Relaxed structures: Fm-3m KI(100) on Pmc21 ScAlN2(010) [wurtzite (10-10)]

2 cells of KI(100) on 3 of ScAlN2(010), with [011] along [001]; the film is strained by +0.5% and −0.5% in the plane and +0.3% along its normal. The learned potential PET-MAD placed the film on the substrate, for up to three pairs of terminations. DFT then relaxed up to 6 Å on each side of the interface, with the rest of the substrate held and the rest of the film rigid, and the same atoms of each slab alone.

The interface (24 Al, 12 I, 12 K, 48 N and 24 Sc atoms), relaxed in r2SCAN+rVV10:
120
Lattice="0 4.9339 0 -9.9652 0 0 0 0 56" pbc="T T F"
Sc -6.649 4.903 7.125
Sc -3.328 4.903 7.125
Sc -0.006 4.903 7.125
N -6.65 2.862 7.15
N -3.328 2.862 7.15
N -0.006 2.862 7.15
Al -8.311 2.433 7.987
Al -4.989 2.433 7.987
Al -1.668 2.433 7.987
N -8.311 0.511 8.132
N -4.989 0.511 8.132
N -1.667 0.511 8.132
N -8.31 2.97 9.802
N -4.988 2.97 9.802
N -1.666 2.97 9.802
Al -8.309 4.844 9.921
Al -4.988 4.844 9.921
Al -1.666 4.844 9.921
N -6.648 0.309 10.826
N -3.326 0.309 10.826
N -0.005 0.309 10.826
Sc -6.647 2.473 10.874
Sc -3.325 2.473 10.874
Sc -0.004 2.473 10.874
Sc -6.644 0.003 12.943
Sc -3.322 0.003 12.943
Sc 0 0.003 12.943
N -6.644 2.775 12.991
N -3.322 2.775 12.991
N 0 2.775 12.991
Al -8.304 2.375 13.918
Al -4.983 2.375 13.918
Al -1.661 2.375 13.918
N -8.304 0.497 14.037
N -4.983 0.497 14.037
N -1.661 0.497 14.037
N -8.304 2.964 15.689
N -4.983 2.964 15.689
N -1.661 2.964 15.689
Al -8.304 4.842 15.808
Al -4.983 4.842 15.808
Al -1.661 4.842 15.808
N -6.644 0.308 16.735
N -3.322 0.308 16.735
N 0 0.308 16.735
Sc -6.644 2.47 16.783
Sc -3.322 2.47 16.783
Sc 0 2.47 16.783
Sc -6.644 0.003 18.858
Sc -3.322 0.003 18.858
Sc 0 0.003 18.858
N -6.644 2.775 18.906
N -3.322 2.775 18.906
N 0 2.775 18.906
Al -8.304 2.375 19.833
Al -4.983 2.375 19.833
Al -1.661 2.375 19.833
N -8.304 0.497 19.952
N -4.983 0.497 19.952
N -1.661 0.497 19.952
N -8.304 2.964 21.605
N -4.983 2.964 21.605
N -1.661 2.964 21.605
Al -8.304 4.842 21.724
Al -4.983 4.842 21.724
Al -1.661 4.842 21.724
N -6.644 0.308 22.651
N -3.322 0.308 22.651
N 0 0.308 22.651
Sc -6.644 2.47 22.699
Sc -3.322 2.47 22.699
Sc 0 2.47 22.699
Sc -9.963 0.005 24.768
Sc -6.642 0.005 24.769
Sc -3.32 0.005 24.768
N -9.963 2.781 24.823
N -6.646 2.78 24.812
N -3.316 2.78 24.812
Al -8.303 2.374 25.735
Al -4.981 2.374 25.703
Al -1.659 2.374 25.735
N -8.301 0.497 25.845
N -4.981 0.501 25.85
N -1.66 0.497 25.843
N -8.291 2.967 27.531
N -4.982 2.978 27.481
N -1.669 2.967 27.53
Al -8.311 4.88 27.647
Al -1.651 4.88 27.644
Al -4.981 4.892 27.66
N -6.652 0.382 28.527
N -3.308 0.381 28.525
N 0.001 0.381 28.507
Sc -6.607 2.449 28.533
Sc -3.355 2.448 28.531
Sc -9.963 2.431 28.555
K -2.356 0.186 31.142
K -7.558 0.187 31.156
I -4.964 2.698 31.267
I -9.939 2.684 31.558
I -7.436 0.167 34.797
I -2.469 0.166 34.792
K -4.951 2.633 34.81
K -9.934 2.631 34.928
K -7.445 0.163 38.334
K -2.463 0.163 38.334
I -9.937 2.63 38.334
I -4.954 2.63 38.334
I -7.445 0.163 41.85
I -2.463 0.163 41.85
K -9.937 2.63 41.85
K -4.954 2.63 41.85
I -9.93 2.639 45.338
I -4.948 2.639 45.338
K -7.436 0.172 45.364
K -2.454 0.172 45.364
K -9.931 2.638 48.812
K -4.949 2.638 48.812
I -7.442 0.172 48.874
I -2.459 0.172 48.874

The strained slab of Fm-3m KI(100) alone (12 I and 12 K atoms), relaxed in r2SCAN+rVV10:
24
Lattice="0 4.9339 0 -9.9652 0 0 0 0 30.72" pbc="T T F"
K -7.441 0.167 6.641
K -2.459 0.167 6.641
I -9.934 2.636 6.579
I -4.952 2.636 6.579
I -7.444 0.165 10.114
I -2.462 0.165 10.114
K -9.934 2.631 10.088
K -4.952 2.631 10.088
K -7.446 0.159 13.602
K -2.464 0.159 13.602
I -9.938 2.626 13.602
I -4.955 2.626 13.602
I -7.446 0.159 17.117
I -2.464 0.159 17.117
K -9.938 2.626 17.117
K -4.955 2.626 17.117
K -7.437 0.168 20.632
K -2.455 0.168 20.632
I -9.931 2.635 20.606
I -4.949 2.635 20.606
I -7.443 0.169 24.141
I -2.46 0.169 24.141
K -9.932 2.634 24.08
K -4.95 2.634 24.08
